Relaxed structures from a DFT study of the reaction Si* + TiF4(g) → [1 Ti in Si's place]* + SiF4(g) at a top Si atom (originally bonded to 4 O) on amorphous SiO2 with 1.4 free OH per nm²

They can include metastable forms and reference structures, such as a clean host or a free molecule. Learned potentials proposed many of the starting structures, and made any amorphous part.

A slab (H8O58Si28Ti), relaxed in r2SCAN+rVV10 with the first 34 atoms held:
95
Lattice="12.0481 0 0 -0.1842 12.0409 0 0 0 30" pbc="T T F"
H 6.495 8.504 6
H 1.397 2.37 6.221
H 5.891 4.253 6.189
H 11.44 11.547 6.235
O 0.269 11.591 6.618
O 0.771 2.226 6.933
O 8.161 3.645 7.092
H 10.633 4.226 7.212
Si 6.606 3.958 7.436
Si 6.571 8.685 7.449
Si 0.771 0.764 7.654
O 7.192 10.182 7.744
H 2.94 4.14 7.884
Si 9.444 3.98 8.027
O 5.941 2.668 8.148
O 7.549 7.546 8.092
O 5.076 8.57 8.086
O 2.237 0.405 8.21
O 6.488 5.182 8.481
O 9.145 0.083 8.704
O 11.695 0.874 8.784
O 9.067 5.368 8.81
O 3.884 10.753 8.875
O 9.703 2.679 8.951
Si 7.654 6.183 8.968
Si 7.948 10.878 9.001
Si 3.326 0.06 9.346
Si 10.2 1.178 9.301
Si 4.285 9.267 9.312
O 8.806 9.659 9.647
O 2.968 8.441 9.835
O 6.863 11.426 10.101
O 5.329 9.28 10.562
O 2.308 11.819 10.685
Si 3.061 4.286 9.362
O 3.143 5.88 9.517
O 4.477 1.135 9.64
Si 5.376 2.457 9.631
O 4.426 3.689 10.029
O 1.831 3.635 10.21
O 7.346 6.407 10.541
O 6.698 2.369 10.564
Si 2.87 7.03 10.592
O 10.387 1.066 10.878
O 1.404 6.769 11.227
Si 9.114 9.474 11.259
O 9.134 3.201 11.605
O 10.558 10.074 11.635
O 11.801 3.191 11.738
Si 1.369 3.334 11.745
O 4.09 7.112 11.667
Si 7.051 11.558 11.703
Si 7.712 2.471 11.79
O 8.981 7.95 11.784
Si 10.483 2.301 11.931
Si 7.675 6.998 12.009
Si 5.015 8.427 11.953
O 7.97 10.3 12.076
Si 1.988 0.288 12.15
O 8.148 0.868 12.171
O 2.037 1.928 12.236
O 0.274 11.876 12.434
O 6.427 7.908 12.531
O 5.738 11.847 12.6
O 1.735 4.636 12.68
Si 1.148 6.181 12.726
Si 11.268 10.746 12.944
O 4.233 9.384 12.976
O 6.946 3.046 13.05
O 7.915 5.86 13.129
O 11.664 6.115 13.268
O 2.773 11.644 13.254
O 10.353 1.625 13.36
O 1.845 7.342 13.647
O 0.121 9.575 13.616
Si 9.149 0.564 13.944
O 10.053 11.324 13.898
Si 3.54 10.423 14.006
Si 6.171 0.01 14.259
Si 1.144 8.607 14.443
O 7.575 11.652 14.381
Si 7.234 2.669 14.615
Si 7.916 5.646 14.763
O 6.036 1.545 14.857
O 8.599 1.843 14.89
O 2.423 9.569 14.864
O 4.783 11.109 14.856
Ti 11.248 6.297 15.042
O 7.407 4.154 15.25
O 9.454 5.975 15.212
H 6.878 7.57 15.25
O 6.863 6.64 15.482
O 0.145 7.845 15.496
O 0.056 4.973 15.88
H 11.811 4.059 15.958

A slab (H8O58Si28Ti), relaxed in r2SCAN+rVV10 with the first 34 atoms held:
95
Lattice="12.0481 0 0 -0.1842 12.0409 0 0 0 30" pbc="T T F"
H 6.495 8.504 6
H 1.397 2.37 6.221
H 5.891 4.253 6.189
H 11.44 11.547 6.235
O 0.269 11.591 6.618
O 0.771 2.226 6.933
O 8.161 3.645 7.092
H 10.633 4.226 7.212
Si 6.606 3.958 7.436
Si 6.571 8.685 7.449
Si 0.771 0.764 7.654
O 7.192 10.182 7.744
H 2.94 4.14 7.884
Si 9.444 3.98 8.027
O 5.941 2.668 8.148
O 7.549 7.546 8.092
O 5.076 8.57 8.086
O 2.237 0.405 8.21
O 6.488 5.182 8.481
O 9.145 0.083 8.704
O 11.695 0.874 8.784
O 9.067 5.368 8.81
O 3.884 10.753 8.875
O 9.703 2.679 8.951
Si 7.654 6.183 8.968
Si 7.948 10.878 9.001
Si 3.326 0.06 9.346
Si 10.2 1.178 9.301
Si 4.285 9.267 9.312
O 8.806 9.659 9.647
O 2.968 8.441 9.835
O 6.863 11.426 10.101
O 5.329 9.28 10.562
O 2.308 11.819 10.685
Si 2.986 4.296 9.357
O 3.07 5.888 9.521
O 4.481 1.142 9.649
Si 5.341 2.5 9.631
O 4.345 3.699 10.008
O 1.755 3.647 10.213
O 6.605 2.6 10.631
O 7.382 6.398 10.551
Si 2.863 7.041 10.604
O 10.452 1.077 10.873
O 1.409 6.807 11.28
Si 9.113 9.503 11.277
O 9.156 3.234 11.556
O 4.095 7.116 11.666
O 10.535 10.128 11.729
Si 7.073 11.602 11.683
Si 7.725 2.5 11.763
Si 1.364 3.335 11.768
O 9.001 7.972 11.792
O 8.116 0.92 11.914
Si 10.457 2.301 11.925
O 11.802 3.175 11.864
Si 7.707 7.002 12.019
Si 5.038 8.422 11.95
O 7.966 10.327 12.083
Si 2.025 0.295 12.161
O 2.071 1.936 12.232
O 6.444 7.892 12.514
O 0.315 11.888 12.495
O 5.785 11.882 12.634
O 1.767 4.639 12.689
Si 1.197 6.187 12.768
O 4.279 9.392 12.982
Si 11.332 10.742 13.014
O 7.163 2.973 13.173
O 7.967 5.873 13.156
O 10.242 1.606 13.348
O 11.719 6.127 13.332
O 2.832 11.659 13.255
O 0.206 9.546 13.604
O 1.92 7.323 13.705
Si 3.611 10.443 14.01
O 10.228 11.332 14.114
Si 9.304 0.53 14.19
Si 6.249 0.032 14.268
O 7.682 11.696 14.327
Si 1.229 8.612 14.47
Si 7.425 2.618 14.736
Si 8.002 5.641 14.779
O 2.496 9.591 14.881
O 4.858 11.133 14.865
O 6.183 1.529 14.961
Ti 11.315 6.338 15.098
O 8.758 1.77 15.185
O 9.524 6.007 15.246
O 7.572 4.13 15.326
O 6.94 6.681 15.422
O 0.224 7.883 15.543
H 11.852 4.104 16.013
O 0.111 5.015 15.962
H 6.491 6.428 16.23
